Relaxed surfaces of SbSr3Br3 (Pmma)

Miller indices refer to the conventional cell with roughly a = 6.4 Å, b = 6.4 Å, c = 13.0 Å. A slab's termination, or an adsorbate's site, needn't be the most stable one. Unless it was free, the lattice is the bulk crystal's, which may come from another functional.

A (001) slab (6 Br, 2 Sb and 6 Sr atoms), relaxed in r2SCAN:
14
Lattice="6.4035 0 0 0 6.4621 0 0 0 25.3425" pbc="T T F"
Br 0 1.616 7.832
Br 3.202 4.847 7.763
Sr 0 4.847 7.853
Sr 3.202 4.847 10.864
Sr 0 1.616 11.026
Sb 0 4.847 10.986
Br 3.202 1.616 11.228
Br 3.202 4.847 14.115
Sr 0 4.847 14.317
Sb 0 1.616 14.357
Sr 3.202 1.616 14.479
Sr 0 1.616 17.489
Br 0 4.847 17.51
Br 3.202 1.616 17.58

A (100) slab (12 Br, 4 Sb and 12 Sr atoms), relaxed in r2SCAN:
28
Lattice="6.4035 0 0 0 12.9997 0 0 0 25.0932" pbc="T T F"
Sb 0 1.662 7.507
Br 3.202 4.812 7.635
Sr 3.202 1.729 7.715
Sr 0 4.879 7.844
Sr 0 11.39 7.812
Br 3.202 11.492 7.761
Br 0 8.032 7.873
Sr 0 1.57 10.841
Br 3.202 1.457 10.908
Br 0 4.942 10.935
Sr 0 8.092 10.943
Sr 3.202 11.161 10.948
Br 3.202 8.124 11.038
Sb 0 11.291 10.989
Sb 0 1.709 14.104
Sr 3.202 1.839 14.145
Br 3.202 4.876 14.056
Sr 0 4.908 14.15
Br 0 8.058 14.158
Br 3.202 11.543 14.185
Sr 0 11.43 14.252
Br 0 4.968 17.22
Sr 0 8.121 17.249
Br 3.202 1.508 17.332
Sr 0 1.61 17.281
Sr 3.202 11.27 17.378
Br 3.202 8.187 17.458
Sb 0 11.338 17.586
